Relaxed structures: amorphous Hf57Ta37Zr6 oxide

A learned potential made each cell by melting and quenching, and DFT then relaxed it at 0 K.

A cell of the glass, with its volume free (Hf18O70Ta12Zr2), relaxed in r2SCAN+rVV10:
102
Lattice="11.0061 0 0 0 11.0061 0 0 0 11.0061" pbc="T T T"
Ta 7.939 0.441 0.039
O 2.12 2.166 0.179
O 10.508 8.857 0.299
O 1.008 10.902 0.293
Ta 2.932 0.27 0.542
O 8.243 2.413 0.533
Hf 3.013 6.29 0.621
O 5.491 2.646 0.665
O 6.977 5.284 0.676
Hf 0.117 1.772 0.829
O 1.022 5.57 1.009
Hf 8.34 8.039 1.055
O 4.131 4.59 1.219
O 9.983 6.885 1.737
O 7.306 0.387 1.814
O 1.675 7.76 1.828
O 3.858 1.04 2.042
O 10.216 0.351 2.144
Zr 0.198 9.578 2.1
O 6.753 7.625 2.233
Hf 5.765 5.75 2.255
O 4.075 6.923 2.329
O 2.15 10.248 2.522
O 1.002 2.163 2.585
Hf 4.903 2.774 2.677
O 9.009 9.212 2.689
O 6.329 4.005 3
Hf 0.466 6.324 2.956
O 8.872 2.457 3.111
O 4.572 9.528 3.193
Hf 8.57 0.487 3.367
Hf 2.907 8.302 3.387
O 3.267 3.647 3.463
O 0.253 4.468 3.721
O 0.135 8.263 3.733
Hf 3.558 0.158 3.937
Ta 1.627 3.072 4.107
Hf 5.988 8.346 4.059
O 5.289 1.441 4.179
O 6.109 6.217 4.255
O 2.041 6.628 4.309
O 7.006 10.193 4.327
Hf 9.416 3.703 4.448
O 9.095 5.826 4.406
Hf 9.391 8.642 4.72
O 2.483 1.548 5.016
O 2.36 9.705 4.98
O 9.823 10.545 4.954
O 4.283 7.814 5.056
O 10.73 2.399 5.277
O 8.097 1.237 5.418
O 7.57 7.973 5.412
Ta 6.345 0.45 5.672
O 7.783 3.868 5.667
Zr 7.477 5.927 5.651
O 4.449 10.661 5.787
O 1.843 3.781 5.946
Hf 2.97 6.704 6.134
O 3.979 5 6.377
O 10.188 7.942 6.375
Hf 10.047 0.911 6.52
O 1.113 0.425 6.727
Ta 2.664 10.214 6.836
O 1.236 6.046 7.001
O 5.851 1.947 7.075
Ta 2.088 2.329 7.084
O 9.408 5.296 7.318
O 2.376 8.372 7.301
O 6.6 10.542 7.267
O 6.369 5.194 7.421
Hf 7.259 3.296 7.533
O 3.375 0.922 7.614
Ta 10.668 6.67 7.636
O 9.05 2.334 7.653
O 4.049 6.844 8.107
O 9.998 10.57 8.069
O 0.576 2.522 8.158
Ta 4.494 4.989 8.16
O 3.298 3.295 8.288
O 4.239 9.715 8.342
Hf 5.219 0.492 8.491
Hf 10.13 3.721 8.914
O 1.657 10.037 8.909
O 10.662 8.086 9.038
O 5.59 3.652 9.348
O 8.106 3.947 9.324
O 10.98 5.545 9.382
Ta 3.288 8.339 9.364
Ta 10.914 9.976 9.554
O 6.789 1.048 9.694
O 3.353 5.068 9.894
O 4.092 1.045 10.179
O 1.788 7.406 10.199
O 9.803 0.5 10.497
Hf 3.776 3.188 10.539
O 8.978 6.823 10.557
O 4.364 7.384 10.57
O 10.542 3.263 10.735
Ta 7.007 3.61 10.886
Ta 10.853 6.816 10.858
O 3.417 9.624 10.919
O 7.84 9.559 10.872

A cell of the glass, with its volume free (Hf18O70Ta12Zr2), relaxed in r2SCAN+rVV10:
102
Lattice="11.1817 0 0 0 11.1817 0 0 0 11.1817" pbc="T T T"
O 4.461 6.167 0.006
O 8.606 5.701 0.07
O 6.07 2.486 0.196
Ta 6.718 9.077 0.206
O 2.084 1.687 0.303
Hf 10.618 4.986 0.346
O 8.579 8.213 0.429
O 4.891 9.185 0.634
O 10.549 3.026 0.813
Hf 2.95 5.152 0.783
O 1.841 9.247 0.804
Hf 7.309 0.97 0.963
Hf 3.926 2.108 1.204
O 6.397 7.488 1.542
O 0.078 0.639 1.667
Ta 8.145 6.697 1.711
Hf 0.802 7.642 1.681
O 7.453 10.203 1.674
O 2.737 6.953 1.817
O 0.949 5.267 1.927
O 5.471 0.915 2.007
O 3.642 3.81 2.035
O 10.056 6.302 2.038
Hf 4.468 7.936 2.29
Hf 1.603 10.615 2.336
O 8.38 1.625 2.424
O 3.007 0.871 2.564
O 7.482 5.09 2.65
O 11.142 9.277 2.569
Hf 10.24 2.018 2.729
O 3.297 9.504 2.883
O 8.441 7.768 3.323
O 9.899 3.956 3.379
O 5.624 9.263 3.433
Hf 4.582 10.994 3.474
Ta 11.132 5.513 3.672
Hf 7.566 9.497 3.792
O 0.452 7.348 3.92
O 4.786 6.862 3.991
Ta 8.152 4.517 4.304
O 9.372 10.296 4.299
O 1.359 10.221 4.42
O 10.881 1.478 4.516
O 6.591 0.134 4.55
O 1.243 4.743 4.633
Ta 10.845 9.206 4.562
O 7.825 2.804 4.915
O 9.586 5.723 5.007
O 3.534 0.234 5.104
O 2.863 2.913 5.309
O 7.187 5.654 5.462
O 7.336 8.594 5.631
Ta 4.22 7.042 5.762
O 3.042 8.526 5.833
Ta 7.112 1.261 5.942
O 10.032 8.09 5.896
O 3.293 5.533 6.056
Ta 8.383 7.124 6.079
O 5.632 2.319 6.217
Ta 2.283 10.267 6.291
Ta 1.877 4.136 6.394
O 0.116 10.25 6.4
Hf 10.935 1.4 6.483
Hf 3.752 1.755 6.586
O 8.858 1.184 6.742
O 0.192 3.284 6.667
O 1.756 0.91 7.013
O 5.241 7.092 7.314
O 3.93 10.845 7.281
O 6.716 0.082 7.548
O 1.293 5.646 7.589
O 2.858 3.244 7.83
O 8.38 6.871 7.892
O 1.859 9.504 8.094
O 10.378 0.633 8.515
Hf 10.977 9.845 8.454
O 4.711 1.785 8.651
O 10.904 7.831 8.757
Hf 5.117 10.816 8.825
Zr 8.389 0.442 8.856
O 7.349 2.344 8.977
O 9.015 9.59 9.049
O 5.758 4.914 9.099
Ta 0.922 6.35 9.229
O 4.505 8.981 9.26
Zr 5.033 6.888 9.38
O 0.702 2.405 9.454
O 10.321 5.482 9.527
Hf 2.609 2.05 9.559
Ta 5.783 3.132 9.586
O 2.526 7.359 9.676
Hf 9.092 7.268 9.754
O 6.811 7.74 9.935
O 3.471 0.097 10.002
Hf 2.557 9.438 10.065
O 0.705 10.558 10.13
O 6.688 10.794 10.338
O 3.82 3.354 10.571
O 1.424 4.973 10.586
O 8.977 0.963 10.817
Hf 11.086 1.263 10.821
O 0.007 7.149 11.135

A cell of the glass, with its volume free (Hf18O70Ta12Zr2), relaxed in r2SCAN+rVV10:
102
Lattice="10.9203 0 0 0 10.9203 0 0 0 10.9203" pbc="T T T"
O 7.256 9.663 0.163
O 7.8 5.913 0.304
Hf 8.542 7.837 0.268
Ta 3.375 5.1 0.622
O 8.386 1.103 0.706
O 3.59 3.11 0.696
O 1.395 4.809 0.715
O 3.188 0.735 0.795
Hf 2.663 9.602 0.775
O 5.398 5.363 0.942
O 10.267 3.286 1.024
Hf 0.797 6.992 1.063
O 0.879 10.83 1.292
Zr 1.059 1.931 1.368
O 9.988 8.45 1.51
O 4.542 9.201 1.481
O 7.506 3.857 1.723
O 7.104 7.801 1.809
Ta 6.271 9.705 1.817
O 5.743 0.732 1.853
Ta 8.733 2.51 1.896
O 2.122 8.24 2.169
Ta 4.195 1.725 2.329
Hf 7.061 5.791 2.29
O 3.27 5.658 2.369
Hf 10.22 10.216 2.502
O 10.424 1.418 2.679
O 8.172 10.08 2.744
O 2.294 2.039 2.977
O 0.47 6.486 2.983
O 4.809 3.284 3.144
O 5.659 6.109 3.681
O 5.968 9.573 3.725
O 8.477 2.483 3.795
O 0.544 9.294 3.751
O 3.938 0.45 3.916
O 8.192 6.013 3.916
Ta 1.672 7.527 3.98
Hf 4.076 4.951 4.082
O 3.504 8.055 4.457
O 9.534 10.782 4.636
Hf 7.771 9.684 4.742
Hf 10.064 1.922 4.839
O 0.618 3.283 4.798
O 2.257 5.718 4.789
Hf 4.443 9.615 5.036
O 0.773 0.627 5.155
Hf 2.606 1.398 5.238
O 3.216 3.436 5.287
Hf 6.923 6.108 5.393
O 0.993 8.019 5.725
O 6.324 8.186 5.722
O 9.26 8.561 5.7
Ta 10.898 9.633 5.663
O 6.986 0.173 5.786
O 5.311 5.013 5.845
Ta 1.505 4.39 6.091
O 2.796 10.375 6.172
O 10.901 5.466 6.31
O 8.209 4.719 6.435
O 4.357 1.571 6.467
O 9.596 2.219 6.806
O 6.507 2.834 7.034
Hf 4.521 3.522 6.992
O 5.033 9.851 7.025
O 1.595 2.625 7.144
O 3.018 5.09 7.24
Ta 9.521 6.364 7.262
O 7.642 6.979 7.253
O 10.828 10.527 7.348
Hf 6.106 0.814 7.444
Ta 6.259 8.326 7.769
Ta 8.254 3.379 7.865
O 4.444 7.736 7.946
O 10.436 7.686 8.07
O 1.963 8.444 8.195
Ta 3.371 9.845 8.199
Hf 0.214 1.592 8.331
O 7.07 9.929 8.375
O 7.672 1.499 8.68
O 9.312 5.182 8.666
Hf 2.756 6.55 8.698
O 1.975 0.226 8.811
O 4.58 0.469 8.904
O 4.205 3.135 8.891
O 1.176 5.327 8.95
O 9.83 2.951 9.143
O 6.963 4.232 9.135
Hf 0.194 9.334 9.087
O 6.585 7.396 9.51
O 10.312 0.299 9.692
O 4.342 5.536 9.658
O 9.209 9.021 9.72
Zr 3.265 1.766 9.832
Hf 8.323 0.01 9.901
O 3.621 9.298 9.972
O 1.253 2.403 10.121
Ta 6.244 5.623 10.118
Hf 10.798 4.507 10.184
O 1.057 8.718 10.739
O 2.61 6.761 10.8
O 10.182 6.367 10.862
